Relaxed structures from a DFT study of the reaction C3H9OSi* + H* → C3H10OSi at a full inhibitor layer of chlorotrimethylsilane (bound by SiMe3Cl + H* → SiC3H9* + HCl; 2.7 per nm²) on amorphous Al2O3 with 7.2 OH per nm²

They can include metastable forms and reference structures, such as a clean host or a free molecule. Learned potentials proposed many of the starting structures, and made any amorphous part.

A slab (Al36C9H38O61Si3), relaxed in r2SCAN+rVV10 with the first 52 atoms held:
147
Lattice="10.3634 0 0 -0.0736 10.699 0 0 0 30" pbc="T T F"
H 0.559 4.656 6
H 9.607 0.713 6.199
H 5.632 10.403 6.731
O 0.467 5.129 6.829
O 9.748 10.666 6.761
H 9.216 6.821 7.071
O 5.081 10.394 7.52
H 5.85 3.325 7.611
H 1.074 0.032 7.696
O 8.667 6.339 7.703
O 9.895 2.857 7.856
O 7.309 9.059 7.923
O 7.394 1.112 8.008
O 5.21 2.731 8.013
O 2.407 3.369 8.13
Al 9.449 4.684 8.081
Al 1.776 5.05 8.104
O 2.843 6.349 8.106
Al 8.641 10.293 8.097
O 1.708 0.529 8.281
Al 1.059 2.227 8.485
Al 5.694 1.061 8.626
O 7.882 4.029 8.639
O 9.609 8.793 8.656
Al 8.473 2.212 8.85
Al 5.698 9.097 8.78
Al 8.071 7.672 8.858
O 3.776 9.044 9.201
Al 3.864 3.176 9.336
O 0.419 4.942 9.326
O 9.387 0.712 9.424
Al 3.141 7.388 9.432
O 4.031 1.361 9.509
O 6.329 7.542 9.528
Al 2.936 10.63 9.5
O 5.972 10.427 9.972
Al 6.879 4.149 10.114
O 0.801 2.328 10.245
O 5.134 4.168 10.174
Al 10.305 8.272 10.16
O 1.593 7.613 10.329
O 9.011 7.104 10.36
O 7.605 2.534 10.503
O 2.728 4.054 10.619
Al 0.226 0.58 10.739
O 4.096 6.629 10.674
Al 0.954 4.024 10.781
O 1.936 10.629 10.955
O 7.274 5.504 11.122
Al 5.875 6.843 11.183
O 9.971 9.604 11.252
Al 4.009 4.947 11.604
Al 5.889 10.117 11.639
Al 8.891 5.93 11.704
O 10.053 4.541 11.957
Al 8.014 1.816 12.087
Al 1.986 7.268 12.083
O 9.742 1.328 12.214
O 6.375 8.449 12.199
O 4.388 10.532 12.486
O 6.887 0.55 12.577
O 2.468 5.647 12.559
O 5.236 5.972 12.62
O 4.519 3.567 12.748
O 0.265 7.423 12.67
Al 2.551 10.394 12.694
Al 10.09 9.125 12.9
O 2.725 8.534 13.064
O 7.634 3.125 13.176
O 2.304 1.43 13.309
O 8.61 5.919 13.518
O 0.869 10.229 13.544
Al 0.389 1.208 13.718
Al 3.495 2.589 13.801
Al 6.011 3.342 13.766
Al 9.664 4.346 13.818
Al 7.064 8.51 13.883
Al 5.348 0.238 14.027
O 8.815 8.617 13.97
Al 2.264 5.354 14.302
Al 5.128 6.146 14.323
O 0.308 2.91 14.36
O 5.073 1.916 14.473
O 0.544 5.501 14.537
Al 9.961 7.033 14.461
H 1.247 3.251 14.658
O 2.642 3.74 14.78
O 6.488 7.147 14.814
O 6.615 10.001 14.794
O 9.37 0.945 14.931
O 6.039 4.716 14.908
O 3.488 6.566 14.853
Al 2.853 8.331 14.94
O 3.865 9.997 14.874
Al 7.637 5.624 15.104
O 0.994 8.036 15.191
O 8.633 4.116 15.348
Al 8.031 10.667 15.677
H 3.817 10.16 15.83
Al 9.121 2.504 15.907
O 8.859 6.73 15.944
H 2.135 1.101 16.009
H 0.836 8.26 16.117
H 8.581 7.573 16.357
O 7.599 1.52 16.507
O 3.084 8.522 16.689
H 0.86 10.697 16.68
O 8.514 9.407 16.779
C 1.73 0.701 16.945
H 4.481 1.609 16.924
H 2.517 3.874 17.208
H 5.129 0.02 17.411
H 2.522 0.126 17.422
O 10.038 2.58 17.353
H 6.159 4.132 17.393
H 4.131 5.617 17.385
H 1 6.337 17.635
C 5.046 1.077 17.69
H 8.823 9.643 17.654
Si 6.738 1.801 17.925
H 5.314 6.813 17.935
Si 1.057 2.065 18.032
C 4.328 6.382 18.138
Si 3.042 7.738 18.109
C 2.265 3.473 18.192
C 6.708 3.636 18.196
H 7.723 4.041 18.238
C 1.31 7.067 18.388
H 0.581 7.887 18.375
H 4.474 1.108 18.62
H 3.196 3.167 18.676
H 1.832 4.279 18.788
H 6.209 3.882 19.136
H 4.378 5.881 19.108
H 7.417 10.527 19.227
C 7.552 0.914 19.342
H 8.597 1.202 19.443
H 1.216 6.587 19.366
H 4.439 9.316 19.437
C 3.424 8.917 19.512
H 2.732 9.761 19.536
H 0.272 0.397 19.747
C 0.787 1.361 19.748
H 1.758 1.204 20.228
H 7.045 1.163 20.278
H 0.22 2.045 20.384
H 3.346 8.401 20.473

A slab (Al36C6H28O60Si2), relaxed in r2SCAN+rVV10 with the first 52 atoms held:
132
Lattice="10.3634 0 0 -0.0736 10.699 0 0 0 30" pbc="T T F"
H 0.559 4.656 6
H 9.607 0.713 6.199
H 5.632 10.403 6.731
O 0.467 5.129 6.829
O 9.748 10.666 6.761
H 9.216 6.821 7.071
O 5.081 10.394 7.52
H 5.85 3.325 7.611
H 1.074 0.032 7.696
O 8.667 6.339 7.703
O 9.895 2.857 7.856
O 7.309 9.059 7.923
O 7.394 1.112 8.008
O 5.21 2.731 8.013
O 2.407 3.369 8.13
Al 9.449 4.684 8.081
Al 1.776 5.05 8.104
O 2.843 6.349 8.106
Al 8.641 10.293 8.097
O 1.708 0.529 8.281
Al 1.059 2.227 8.485
Al 5.694 1.061 8.626
O 7.882 4.029 8.639
O 9.609 8.793 8.656
Al 8.473 2.212 8.85
Al 5.698 9.097 8.78
Al 8.071 7.672 8.858
O 3.776 9.044 9.201
Al 3.864 3.176 9.336
O 0.419 4.942 9.326
O 9.387 0.712 9.424
Al 3.141 7.388 9.432
O 4.031 1.361 9.509
O 6.329 7.542 9.528
Al 2.936 10.63 9.5
O 5.972 10.427 9.972
Al 6.879 4.149 10.114
O 0.801 2.328 10.245
O 5.134 4.168 10.174
Al 10.305 8.272 10.16
O 1.593 7.613 10.329
O 9.011 7.104 10.36
O 7.605 2.534 10.503
O 2.728 4.054 10.619
Al 0.226 0.58 10.739
O 4.096 6.629 10.674
Al 0.954 4.024 10.781
O 1.936 10.629 10.955
O 7.274 5.504 11.122
Al 5.875 6.843 11.183
O 9.971 9.604 11.252
Al 4.009 4.947 11.604
Al 8.884 5.93 11.703
Al 5.952 10.142 11.685
O 10.086 4.571 11.976
Al 1.962 7.239 12.044
Al 8.081 1.766 12.059
O 9.844 1.382 12.21
O 6.34 8.407 12.196
O 7.322 0.271 12.402
O 2.482 5.652 12.592
O 5.22 5.957 12.618
O 4.461 10.565 12.627
O 0.283 7.462 12.71
Al 2.576 10.413 12.661
O 4.519 3.538 12.773
O 2.755 8.543 12.901
Al 10.062 9.163 12.892
O 7.564 2.979 13.199
O 2.311 1.419 13.329
O 8.654 5.943 13.515
O 0.891 10.208 13.564
Al 0.431 1.221 13.717
Al 3.494 2.578 13.829
Al 5.987 3.257 13.817
Al 9.766 4.419 13.842
Al 7.059 8.563 13.848
O 8.828 8.65 14.013
Al 2.31 5.37 14.341
Al 5.157 6.159 14.313
Al 5.017 0.057 14.387
O 0.349 2.942 14.367
Al 9.988 7.095 14.503
O 5.002 1.842 14.551
O 0.603 5.585 14.588
H 1.283 3.262 14.702
Al 2.844 8.351 14.68
O 2.672 3.756 14.806
O 6.519 7.161 14.78
O 6.546 10.032 14.779
O 9.415 0.951 14.921
O 6.053 4.713 14.893
O 3.506 6.65 14.886
Al 7.656 5.635 15.066
O 3.693 9.773 15.111
O 8.672 4.143 15.299
O 1.106 8.104 15.297
Al 8.074 0.016 15.605
H 0.779 8.925 15.69
Al 9.16 2.523 15.856
O 8.867 6.745 15.951
O 7.597 1.578 16.436
H 8.564 7.585 16.352
O 8.49 9.465 16.724
H 4.395 1.615 17.072
H 2.63 4 17.228
O 10.114 2.599 17.268
H 5.994 4.097 17.328
H 5.095 0.02 17.385
H 1.39 5.252 17.384
H 8.826 9.726 17.583
C 5.057 1.056 17.735
Si 6.743 1.826 17.867
C 1.897 4.436 17.91
C 6.617 3.663 18.114
H 7.599 4.142 18.092
H 2.069 1.156 18.54
Si 0.644 3.178 18.493
H 4.594 1.037 18.726
H 2.432 4.87 18.76
H 6.157 3.897 19.078
C 7.673 0.974 19.245
H 8.746 1.16 19.173
H 7.424 10.594 19.216
C 1.525 1.732 19.292
H 9.474 4.933 19.357
H 0.82 1.055 19.783
C 9.931 4.028 19.769
H 2.245 2.059 20.047
H 9.129 3.387 20.142
H 7.335 1.327 20.223
H 0.173 4.333 20.627
